Relaxed structures: BiOBr on HfSeS

In the stack, the two sheets are strained by up to about 3% to share a cell.

The stack (Bi24Br24Hf15O24S15Se15), relaxed in r2SCAN+rVV10:
117
Lattice="11.0469 0 0 -5.5234 16.2594 0 0 0 26.109" pbc="T T F"
Se -0.005 2.159 7.012
Se 3.687 2.159 7.011
Se 7.366 2.16 7.019
Se 1.84 5.414 7.007
Se 5.528 5.411 7.017
Se 9.202 5.411 7.019
Se -0.002 8.666 7.013
Se 3.685 8.667 7.011
Se 7.365 8.66 7.02
Se -1.84 11.912 7.016
Se 1.841 11.92 7.012
Se 5.522 11.913 7.015
Se -3.683 15.163 7.012
Se 0.004 15.168 7.015
Se 3.68 15.169 7.016
Hf 1.841 3.25 8.598
Hf 5.523 3.248 8.612
Hf 9.207 3.248 8.615
Hf 0.001 6.502 8.606
Hf 3.683 6.503 8.603
Hf 7.365 6.5 8.618
Hf -1.84 9.752 8.613
Hf 1.842 9.758 8.605
Hf 5.523 9.752 8.612
Hf -3.682 13.002 8.608
Hf 0.001 13.005 8.611
Hf 3.683 13.006 8.611
Hf -1.84 16.254 8.604
Hf 1.842 16.257 8.616
Hf 5.523 16.254 8.607
S 1.843 1.091 9.962
S 5.519 1.094 9.987
S 9.209 1.094 9.991
S 0.008 4.347 9.974
S 3.676 4.348 9.968
S 7.364 4.344 9.996
S -1.837 7.596 9.989
S 1.843 7.605 9.966
S 5.519 7.597 9.987
S -3.682 10.844 9.984
S 0.003 10.853 9.983
S 3.68 10.855 9.981
S -1.843 14.097 9.977
S 1.841 14.105 9.989
S 5.526 14.099 9.98
Br 1.688 1.535 13.412
Br 7.218 1.527 13.381
Br -1.083 4.234 13.396
Br 4.466 4.233 13.405
Br 1.688 6.93 13.407
Br 7.217 6.943 13.382
Br 4.457 9.646 13.385
Br -1.075 9.651 13.382
Br -3.833 12.375 13.383
Br 1.692 12.357 13.378
Br -1.063 15.084 13.389
Br 4.445 15.08 13.384
Bi 4.455 1.524 14.995
Bi 9.973 1.525 14.994
Bi 1.69 4.235 14.998
Bi 7.215 4.235 14.991
Bi -1.073 6.945 14.994
Bi 4.455 6.945 14.995
Bi 1.691 9.656 14.995
Bi 7.215 9.653 14.993
Bi -1.07 12.364 14.994
Bi 4.452 12.365 14.993
Bi -3.833 15.072 14.996
Bi 1.691 15.075 14.992
O 0.309 0.169 16.26
O 3.072 0.17 16.26
O 5.835 0.17 16.259
O 8.594 0.17 16.259
O 0.308 2.881 16.261
O 3.072 2.88 16.262
O 5.834 2.879 16.261
O 8.594 2.879 16.26
O 0.308 5.59 16.261
O 3.072 5.59 16.261
O 5.834 5.591 16.26
O 8.595 5.591 16.26
O -2.453 8.301 16.258
O 0.309 8.301 16.259
O 3.072 8.3 16.259
O 5.834 8.301 16.258
O -2.451 11.011 16.257
O 0.31 11.01 16.257
O 3.071 11.01 16.257
O 5.833 11.01 16.257
O -2.452 13.72 16.258
O 0.31 13.719 16.258
O 3.072 13.719 16.258
O 5.833 13.72 16.258
Bi 1.691 1.525 17.523
Bi 7.214 1.526 17.524
Bi -1.071 4.234 17.524
Bi 4.453 4.234 17.524
Bi 1.691 6.944 17.523
Bi 7.214 6.942 17.524
Bi -1.071 9.653 17.524
Bi 4.452 9.653 17.524
Bi -3.833 12.363 17.524
Bi 1.691 12.366 17.524
Bi -1.071 15.075 17.524
Bi 4.452 15.076 17.524
Br 4.451 1.525 19.131
Br 9.975 1.525 19.131
Br 1.69 4.236 19.131
Br 7.213 4.236 19.131
Br -1.071 6.947 19.13
Br 4.452 6.947 19.131
Br 1.69 9.657 19.13
Br 7.213 9.657 19.13
Br -1.072 12.366 19.13
Br 4.452 12.366 19.13
Br -3.833 15.075 19.13
Br 1.69 15.075 19.13
